Relaxed structures from a DFT study of these cases:
- the reaction benzotriazole → C6H4N3* + H* (by N-H scission, opening one of the surface's Si-O bonds) on amorphous SiO2 with 4.1 OH per nm²
- the reaction OH* + benzotriazole → C6H4N3* + H2O on amorphous SiO2 with 4.1 OH per nm²
- benzotriazole adsorbed on amorphous SiO2 with 4.1 OH per nm²

They can include metastable forms and reference structures, such as a clean host or a free molecule. Learned potentials proposed many of the starting structures, and made any amorphous part.

A slab (C6H17N3O60Si29), relaxed in r2SCAN+rVV10 with the first 34 atoms held:
115
Lattice="12.0481 0 0 -0.1842 12.0409 0 0 0 30" pbc="T T F"
H 6.495 8.504 6
H 1.397 2.37 6.221
H 5.891 4.253 6.189
H 11.44 11.547 6.236
O 0.269 11.59 6.618
O 0.771 2.226 6.933
O 8.161 3.645 7.092
H 10.634 4.226 7.212
Si 6.606 3.958 7.436
Si 6.571 8.685 7.449
Si 0.771 0.764 7.654
O 7.192 10.182 7.744
H 2.94 4.14 7.884
Si 9.444 3.98 8.027
O 5.941 2.668 8.148
O 7.549 7.546 8.092
O 5.076 8.57 8.086
O 2.237 0.405 8.21
O 6.488 5.182 8.481
O 9.145 0.083 8.704
O 11.695 0.874 8.784
O 9.067 5.368 8.81
O 3.884 10.753 8.875
O 9.703 2.679 8.951
Si 7.654 6.183 8.968
Si 7.948 10.878 9
Si 3.326 0.06 9.346
Si 10.2 1.178 9.301
Si 4.285 9.267 9.312
O 8.806 9.659 9.647
O 2.968 8.441 9.835
O 6.863 11.426 10.101
O 5.329 9.28 10.562
O 2.308 11.819 10.685
Si 3.017 4.299 9.332
O 3.022 5.895 9.467
O 4.471 1.165 9.664
Si 5.368 2.516 9.671
O 4.385 3.747 9.988
O 1.81 3.603 10.166
O 7.312 6.417 10.535
Si 2.85 7.023 10.58
O 6.526 2.632 10.817
O 10.365 1.095 10.898
Si 9.195 9.465 11.213
O 1.411 6.78 11.289
O 10.691 9.973 11.474
O 11.736 3.276 11.563
O 4.127 7.043 11.594
Si 1.301 3.32 11.68
O 8.996 7.951 11.707
Si 7.12 11.495 11.706
O 9.056 3.189 11.758
Si 10.458 2.358 11.915
Si 4.963 8.411 11.915
O 7.991 0.866 11.996
Si 7.63 2.435 11.995
Si 7.648 7.081 11.964
Si 2 0.291 12.131
O 8.181 10.356 12.102
O 1.961 1.923 12.225
O 0.324 11.795 12.338
O 6.408 8.007 12.49
O 1.695 4.572 12.665
Si 1.176 6.122 12.76
Si 11.449 10.555 12.774
O 5.886 11.37 12.751
O 3.987 9.29 12.855
O 7.913 6.048 13.173
O 11.709 6.161 13.347
O 0.306 9.317 13.287
O 2.74 11.649 13.288
O 10.71 1.808 13.4
O 7.185 2.73 13.525
O 1.975 7.166 13.73
O 10.403 11.172 13.857
Si 3.365 10.294 13.957
Si 1.181 8.46 14.35
Si 5.951 11.32 14.403
Si 10.348 0.642 14.465
Si 8.227 6.494 14.72
O 9.674 7.255 14.695
H 8.005 10.488 14.694
O 8.763 0.795 14.755
Si 11.157 6.642 14.826
Si 7.488 1.812 14.859
O 2.294 9.499 14.888
O 7.09 10.272 14.905
O 4.545 10.753 14.944
O 6.246 0.772 14.997
H 7.008 8.36 15.129
H 3.1 1.538 15.416
O 7.084 7.421 15.361
O 0.119 7.81 15.39
N 1.376 2.605 15.616
H 12.003 1.418 15.736
N 2.703 2.426 15.688
O 8.379 5.168 15.654
O 11.227 0.827 15.791
O 11.041 5.392 15.841
H 11.771 4.703 15.903
H 9.315 5.042 15.924
H 7.776 3.689 16
N 1.106 3.82 15.979
C 3.326 3.561 16.103
O 7.57 2.739 16.154
H 5.462 3.191 16.258
C 2.271 4.467 16.291
C 4.653 3.899 16.354
C 2.509 5.773 16.734
C 4.876 5.197 16.765
C 3.824 6.121 16.948
H 1.695 6.467 16.899
H 5.891 5.52 16.961
H 4.066 7.124 17.277

A slab (C6H17N3O60Si29), relaxed in r2SCAN+rVV10 with the first 34 atoms held:
115
Lattice="12.0481 0 0 -0.1842 12.0409 0 0 0 30" pbc="T T F"
H 6.495 8.504 6
H 1.397 2.37 6.221
H 5.891 4.253 6.189
H 11.44 11.547 6.236
O 0.269 11.59 6.618
O 0.771 2.226 6.933
O 8.161 3.645 7.092
H 10.634 4.226 7.212
Si 6.606 3.958 7.436
Si 6.571 8.685 7.449
Si 0.771 0.764 7.654
O 7.192 10.182 7.744
H 2.94 4.14 7.884
Si 9.444 3.98 8.027
O 5.941 2.668 8.148
O 7.549 7.546 8.092
O 5.076 8.57 8.086
O 2.237 0.405 8.21
O 6.488 5.182 8.481
O 9.145 0.083 8.704
O 11.695 0.874 8.784
O 9.067 5.368 8.81
O 3.884 10.753 8.875
O 9.703 2.679 8.951
Si 7.654 6.183 8.968
Si 7.948 10.878 9
Si 3.326 0.06 9.346
Si 10.2 1.178 9.301
Si 4.285 9.267 9.312
O 8.806 9.659 9.647
O 2.968 8.441 9.835
O 6.863 11.426 10.101
O 5.329 9.28 10.562
O 2.308 11.819 10.685
Si 3.013 4.295 9.332
O 3.018 5.891 9.458
O 4.473 1.163 9.662
Si 5.365 2.515 9.666
O 4.382 3.745 9.989
O 1.808 3.599 10.169
O 7.321 6.423 10.534
Si 2.857 7.019 10.571
O 6.539 2.632 10.792
O 10.352 1.092 10.903
Si 9.206 9.476 11.215
O 1.415 6.78 11.279
O 10.687 10.007 11.509
O 11.737 3.258 11.572
O 4.14 7.03 11.577
Si 1.304 3.307 11.684
O 9.008 7.96 11.712
Si 7.117 11.489 11.701
O 9.053 3.174 11.794
Si 10.459 2.343 11.938
Si 4.966 8.402 11.914
O 7.963 0.865 12.022
Si 7.613 2.437 11.993
Si 7.661 7.085 11.96
Si 2.021 0.279 12.144
O 8.185 10.361 12.103
O 1.97 1.915 12.23
O 0.347 11.788 12.394
O 6.415 8 12.492
O 1.69 4.571 12.662
Si 1.18 6.123 12.747
O 5.879 11.319 12.731
Si 11.425 10.586 12.829
O 3.984 9.25 12.869
O 7.939 6.04 13.156
O 2.801 11.612 13.24
O 11.71 6.159 13.336
O 10.724 1.808 13.428
O 0.229 9.319 13.368
O 7.091 2.757 13.493
O 1.965 7.174 13.72
O 10.372 11.23 13.898
Si 3.373 10.277 13.968
Si 1.173 8.457 14.37
Si 5.967 11.259 14.374
Si 10.288 0.697 14.528
H 8.046 10.437 14.566
Si 8.245 6.428 14.716
O 9.694 7.181 14.74
O 8.701 0.941 14.769
Si 7.364 1.859 14.843
Si 11.193 6.615 14.828
O 6.19 0.732 14.947
O 2.288 9.493 14.888
O 7.15 10.271 14.882
O 4.587 10.673 14.945
H 7.014 8.272 15.155
O 7.102 7.334 15.382
O 0.15 7.758 15.425
O 8.385 5.062 15.594
H 4.551 1.261 15.696
O 11.107 5.327 15.82
O 11.004 0.889 15.934
H 9.299 4.896 15.885
N 2.611 0.699 15.977
N 3.633 1.562 16.021
H 7.547 3.693 16.04
H 11.985 0.889 16.1
O 7.204 2.779 16.14
H 11.911 4.858 16.082
N 1.552 1.287 16.439
C 3.239 2.763 16.52
H 4.936 4.115 16.538
C 1.877 2.568 16.801
C 3.885 3.978 16.756
C 3.107 4.985 17.29
C 1.109 3.583 17.378
H 3.557 5.949 17.489
C 1.744 4.791 17.61
H 0.076 3.405 17.656
H 1.194 5.607 18.062

A slab (C6H17N3O60Si29), relaxed in r2SCAN+rVV10 with the first 34 atoms held:
115
Lattice="12.0481 0 0 -0.1842 12.0409 0 0 0 30" pbc="T T F"
H 6.495 8.504 6
H 1.397 2.37 6.221
H 5.891 4.253 6.189
H 11.44 11.547 6.236
O 0.269 11.59 6.618
O 0.771 2.226 6.933
O 8.161 3.645 7.092
H 10.634 4.226 7.212
Si 6.606 3.958 7.436
Si 6.571 8.685 7.449
Si 0.771 0.764 7.654
O 7.192 10.182 7.744
H 2.94 4.14 7.884
Si 9.444 3.98 8.027
O 5.941 2.668 8.148
O 7.549 7.546 8.092
O 5.076 8.57 8.086
O 2.237 0.405 8.21
O 6.488 5.182 8.481
O 9.145 0.083 8.704
O 11.695 0.874 8.784
O 9.067 5.368 8.81
O 3.884 10.753 8.875
O 9.703 2.679 8.951
Si 7.654 6.183 8.968
Si 7.948 10.878 9
Si 3.326 0.06 9.346
Si 10.2 1.178 9.301
Si 4.285 9.267 9.312
O 8.806 9.659 9.647
O 2.968 8.441 9.835
O 6.863 11.426 10.101
O 5.329 9.28 10.562
O 2.308 11.819 10.685
Si 3.014 4.295 9.333
O 3.02 5.892 9.457
O 4.473 1.163 9.662
Si 5.366 2.515 9.667
O 4.383 3.745 9.989
O 1.81 3.602 10.172
O 7.318 6.423 10.533
Si 2.858 7.019 10.571
O 6.539 2.632 10.794
O 10.351 1.09 10.903
Si 9.205 9.475 11.215
O 1.417 6.78 11.279
O 10.686 10.005 11.51
O 11.737 3.254 11.569
O 4.141 7.03 11.577
Si 1.303 3.307 11.686
O 9.007 7.959 11.71
Si 7.116 11.488 11.701
O 9.054 3.172 11.794
Si 10.459 2.341 11.938
Si 4.965 8.403 11.914
O 7.96 0.864 12.025
Si 7.613 2.436 11.995
Si 7.659 7.085 11.959
Si 2.019 0.28 12.144
O 8.185 10.36 12.104
O 1.971 1.916 12.233
O 0.343 11.791 12.387
O 6.415 8.003 12.491
O 1.681 4.571 12.668
Si 1.175 6.124 12.747
O 5.877 11.313 12.728
Si 11.426 10.587 12.827
O 3.983 9.248 12.871
O 7.931 6.038 13.155
O 2.794 11.609 13.242
O 11.7 6.172 13.322
O 10.727 1.809 13.429
O 0.236 9.323 13.364
O 7.096 2.758 13.497
O 1.96 7.17 13.724
O 10.377 11.23 13.901
Si 3.369 10.274 13.969
Si 1.169 8.457 14.371
Si 5.966 11.257 14.372
Si 10.296 0.697 14.532
H 8.041 10.425 14.56
Si 8.231 6.435 14.714
O 9.676 7.198 14.731
O 8.708 0.935 14.77
Si 7.373 1.856 14.845
Si 11.174 6.625 14.813
O 6.196 0.731 14.937
O 2.288 9.488 14.892
O 7.145 10.265 14.881
O 4.582 10.681 14.944
H 7.001 8.279 15.155
O 7.081 7.339 15.373
O 0.136 7.761 15.418
H 4.509 1.281 15.51
O 8.371 5.074 15.599
N 3.607 1.619 15.842
O 11.078 5.329 15.793
N 2.582 0.765 15.948
O 11.014 0.893 15.935
H 9.29 4.904 15.876
H 7.552 3.69 16.049
H 4.952 4.195 16.04
H 11.881 4.835 16.011
H 11.988 0.948 16.116
O 7.218 2.773 16.143
C 3.257 2.858 16.275
N 1.563 1.397 16.443
C 3.922 4.083 16.353
C 1.922 2.699 16.678
C 3.195 5.138 16.867
H 3.663 6.112 16.944
C 1.214 3.763 17.244
C 1.867 4.98 17.321
H 0.215 3.615 17.638
H 1.359 5.834 17.752

A slab (C6H17N3O60Si29), relaxed in r2SCAN+rVV10 with the first 34 atoms held:
115
Lattice="12.0481 0 0 -0.1842 12.0409 0 0 0 30" pbc="T T F"
H 6.495 8.504 6
H 1.397 2.37 6.221
H 5.891 4.253 6.189
H 11.44 11.547 6.236
O 0.269 11.59 6.618
O 0.771 2.226 6.933
O 8.161 3.645 7.092
H 10.634 4.226 7.212
Si 6.606 3.958 7.436
Si 6.571 8.685 7.449
Si 0.771 0.764 7.654
O 7.192 10.182 7.744
H 2.94 4.14 7.884
Si 9.444 3.98 8.027
O 5.941 2.668 8.148
O 7.549 7.546 8.092
O 5.076 8.57 8.086
O 2.237 0.405 8.21
O 6.488 5.182 8.481
O 9.145 0.083 8.704
O 11.695 0.874 8.784
O 9.067 5.368 8.81
O 3.884 10.753 8.875
O 9.703 2.679 8.951
Si 7.654 6.183 8.968
Si 7.948 10.878 9
Si 3.326 0.06 9.346
Si 10.2 1.178 9.301
Si 4.285 9.267 9.312
O 8.806 9.659 9.647
O 2.968 8.441 9.835
O 6.863 11.426 10.101
O 5.329 9.28 10.562
O 2.308 11.819 10.685
Si 3.023 4.299 9.331
O 3.021 5.895 9.466
O 4.469 1.166 9.665
Si 5.37 2.514 9.671
O 4.391 3.749 9.99
O 1.817 3.593 10.157
O 7.317 6.414 10.538
Si 2.839 7.022 10.578
O 6.53 2.62 10.817
O 10.364 1.097 10.901
Si 9.196 9.467 11.212
O 1.392 6.772 11.273
O 11.737 3.282 11.547
O 10.688 9.982 11.48
O 4.115 7.042 11.595
Si 1.301 3.325 11.67
O 8.996 7.954 11.707
Si 7.118 11.494 11.704
O 9.057 3.186 11.759
Si 10.463 2.363 11.916
Si 4.955 8.409 11.912
O 7.988 0.862 12.022
Si 7.631 2.434 12
Si 7.651 7.083 11.966
Si 1.997 0.288 12.13
O 8.174 10.353 12.098
O 1.95 1.923 12.226
O 0.326 11.789 12.365
O 6.397 7.994 12.49
O 1.698 4.579 12.65
O 5.875 11.355 12.733
Si 1.175 6.13 12.758
O 3.975 9.298 12.839
Si 11.415 10.572 12.796
O 7.935 6.063 13.182
O 2.751 11.67 13.295
O 10.734 1.831 13.406
O 11.734 6.127 13.406
O 0.238 9.333 13.354
O 7.171 2.761 13.517
O 1.971 7.217 13.681
O 10.332 11.209 13.834
Si 3.378 10.303 13.954
H 4.734 2.734 14.055
H 5.814 4.946 14.254
Si 1.179 8.478 14.361
Si 5.969 11.314 14.385
Si 10.34 0.675 14.475
C 4.279 3.53 14.627
H 8.047 10.503 14.614
Si 8.271 6.517 14.728
O 9.728 7.247 14.713
O 8.779 0.929 14.813
C 4.87 4.771 14.754
Si 7.443 1.866 14.883
Si 11.205 6.629 14.889
O 2.297 9.521 14.878
O 7.141 10.295 14.872
O 4.577 10.723 14.933
O 6.253 0.767 14.957
H 2.226 1.413 15.006
H 7.102 8.424 15.125
C 3.059 3.373 15.275
O 7.14 7.478 15.339
N 2.165 2.355 15.366
O 0.183 7.786 15.435
C 4.286 5.812 15.507
O 8.374 5.18 15.648
H 4.824 6.748 15.588
O 11.3 0.717 15.753
O 11.062 5.414 15.939
H 11.786 1.534 15.991
N 1.07 2.738 16.036
C 2.439 4.418 15.981
H 9.281 5.039 15.985
H 7.608 3.737 16.058
C 3.066 5.658 16.128
O 7.385 2.791 16.175
H 11.851 4.894 16.258
N 1.216 3.97 16.41
H 2.602 6.455 16.696

A slab (C6H17N3O60Si29), relaxed in r2SCAN+rVV10 with the first 34 atoms held:
115
Lattice="12.0481 0 0 -0.1842 12.0409 0 0 0 30" pbc="T T F"
H 6.495 8.504 6
H 1.397 2.37 6.221
H 5.891 4.253 6.189
H 11.44 11.547 6.236
O 0.269 11.59 6.618
O 0.771 2.226 6.933
O 8.161 3.645 7.092
H 10.634 4.226 7.212
Si 6.606 3.958 7.436
Si 6.571 8.685 7.449
Si 0.771 0.764 7.654
O 7.192 10.182 7.744
H 2.94 4.14 7.884
Si 9.444 3.98 8.027
O 5.941 2.668 8.148
O 7.549 7.546 8.092
O 5.076 8.57 8.086
O 2.237 0.405 8.21
O 6.488 5.182 8.481
O 9.145 0.083 8.704
O 11.695 0.874 8.784
O 9.067 5.368 8.81
O 3.884 10.753 8.875
O 9.703 2.679 8.951
Si 7.654 6.183 8.968
Si 7.948 10.878 9
Si 3.326 0.06 9.346
Si 10.2 1.178 9.301
Si 4.285 9.267 9.312
O 8.806 9.659 9.647
O 2.968 8.441 9.835
O 6.863 11.426 10.101
O 5.329 9.28 10.562
O 2.308 11.819 10.685
Si 3.009 4.308 9.333
O 3.001 5.902 9.484
O 4.471 1.165 9.662
Si 5.364 2.518 9.673
O 4.379 3.75 9.986
O 1.793 3.624 10.156
O 7.309 6.422 10.532
Si 2.834 7.032 10.596
O 6.517 2.624 10.83
O 10.349 1.097 10.901
Si 9.2 9.464 11.211
O 1.397 6.82 11.32
O 11.714 3.29 11.54
O 10.689 9.988 11.467
O 4.12 7.042 11.602
Si 1.281 3.342 11.67
O 8.993 7.952 11.714
Si 7.117 11.486 11.704
O 9.04 3.177 11.792
Si 10.454 2.362 11.916
Si 4.956 8.412 11.915
O 7.98 0.855 12.022
Si 7.612 2.423 12.019
Si 7.644 7.079 11.961
Si 2.007 0.314 12.124
O 8.187 10.355 12.105
O 1.951 1.943 12.183
O 0.323 11.831 12.33
O 6.402 8 12.495
O 1.644 4.601 12.656
O 5.886 11.329 12.743
Si 1.139 6.149 12.787
Si 11.467 10.577 12.753
O 3.972 9.285 12.85
O 7.905 6.022 13.153
O 0.353 9.352 13.228
O 2.763 11.663 13.26
O 10.753 1.814 13.397
O 11.674 6.208 13.391
O 7.151 2.711 13.548
O 1.943 7.18 13.772
Si 3.372 10.315 13.948
O 10.419 11.181 13.858
H 4.418 2.032 14.167
Si 1.18 8.513 14.35
Si 5.982 11.248 14.393
Si 10.368 0.659 14.452
H 8.002 10.292 14.475
H 5.357 4.282 14.582
C 3.839 2.759 14.72
Si 8.225 6.43 14.707
O 9.623 7.266 14.698
O 8.812 0.88 14.803
Si 7.464 1.805 14.896
C 4.374 4.012 14.946
Si 11.142 6.744 14.862
O 2.29 9.548 14.884
O 7.121 10.174 14.851
O 4.574 10.703 14.936
O 6.314 0.677 15.006
H 2.209 1.38 15.01
C 2.563 2.386 15.193
H 6.965 8.235 15.161
O 7.018 7.285 15.359
O 0.046 7.972 15.367
O 8.451 5.082 15.588
O 11.344 0.891 15.723
C 3.567 4.894 15.664
C 1.754 3.269 15.87
H 9.341 5.027 15.984
O 11.141 5.572 15.981
H 4.498 6.793 16.011
H 7.694 3.655 16.073
C 2.277 4.544 16.094
N 3.704 6.173 16.101
O 7.426 2.723 16.197
H 0.764 2.989 16.208
H 11.315 0.27 16.453
H -0.061 5.558 16.502
N 1.729 5.631 16.723
N 2.59 6.602 16.72

A slab (C6H15N3O59Si29), relaxed in r2SCAN+rVV10 with the first 34 atoms held:
112
Lattice="12.0481 0 0 -0.1842 12.0409 0 0 0 30" pbc="T T F"
H 6.495 8.504 6
H 1.397 2.37 6.221
H 5.891 4.253 6.189
H 11.44 11.547 6.236
O 0.269 11.59 6.618
O 0.771 2.226 6.933
O 8.161 3.645 7.092
H 10.634 4.226 7.212
Si 6.606 3.958 7.436
Si 6.571 8.685 7.449
Si 0.771 0.764 7.654
O 7.192 10.182 7.744
H 2.94 4.14 7.884
Si 9.444 3.98 8.027
O 5.941 2.668 8.148
O 7.549 7.546 8.092
O 5.076 8.57 8.086
O 2.237 0.405 8.21
O 6.488 5.182 8.481
O 9.145 0.083 8.704
O 11.695 0.874 8.784
O 9.067 5.368 8.81
O 3.884 10.753 8.875
O 9.703 2.679 8.951
Si 7.654 6.183 8.968
Si 7.948 10.878 9
Si 3.326 0.06 9.346
Si 10.2 1.178 9.301
Si 4.285 9.267 9.312
O 8.806 9.659 9.647
O 2.968 8.441 9.835
O 6.863 11.426 10.101
O 5.329 9.28 10.562
O 2.308 11.819 10.685
Si 3.022 4.296 9.326
O 3.02 5.892 9.448
O 4.466 1.166 9.655
Si 5.361 2.513 9.669
O 4.392 3.754 9.985
O 1.82 3.581 10.145
O 7.325 6.415 10.537
Si 2.851 7.016 10.564
O 6.501 2.592 10.833
O 10.347 1.111 10.898
Si 9.191 9.475 11.222
O 1.401 6.77 11.253
O 11.724 3.314 11.503
O 4.131 7.026 11.573
O 10.663 10.012 11.556
O 9.001 3.219 11.684
Si 1.295 3.312 11.656
O 8.999 7.96 11.714
Si 7.104 11.499 11.704
Si 10.421 2.432 11.839
Si 4.962 8.395 11.91
Si 7.605 2.438 12.013
Si 7.659 7.074 11.969
Si 2.001 0.272 12.145
O 7.975 0.863 12.067
O 8.164 10.359 12.105
O 1.917 1.907 12.216
O 0.324 11.778 12.396
O 6.407 7.986 12.489
O 1.704 4.566 12.631
Si 1.176 6.114 12.726
O 5.854 11.334 12.715
O 3.977 9.253 12.854
Si 11.404 10.593 12.872
O 7.953 6.043 13.17
O 10.621 1.925 13.342
O 11.714 6.095 13.327
O 2.757 11.606 13.266
O 7.192 2.774 13.541
O 0.159 9.329 13.47
O 1.946 7.191 13.678
O 10.334 11.309 13.908
Si 3.365 10.264 13.961
Si 10.306 0.798 14.426
Si 1.148 8.432 14.403
Si 5.963 11.27 14.364
H 8.022 10.379 14.478
Si 8.263 6.436 14.734
Si 11.217 6.498 14.844
O 9.738 7.134 14.769
O 7.136 10.242 14.834
O 6.308 0.711 14.941
Si 7.397 1.899 14.921
O 2.289 9.468 14.888
O 4.576 10.688 14.931
O 8.842 1.095 15.001
H 7.047 8.313 15.131
O 7.14 7.38 15.374
O 0.175 7.649 15.444
N 11.616 1.126 15.583
H 11.483 4.292 15.62
O 8.356 5.075 15.625
N -0.035 2.391 15.828
O 11.134 5.189 15.797
N 0.448 0.173 15.899
H 9.264 4.917 15.942
H 7.46 3.734 16.121
O 7.152 2.809 16.207
C 1.492 0.851 16.405
C 1.192 2.242 16.357
H 1.907 4.264 16.74
C 2.132 3.205 16.771
C 2.734 0.388 16.878
H 2.772 11.372 16.925
C 3.347 2.733 17.197
C 3.644 1.343 17.252
H 4.117 3.432 17.5
H 4.627 1.044 17.592
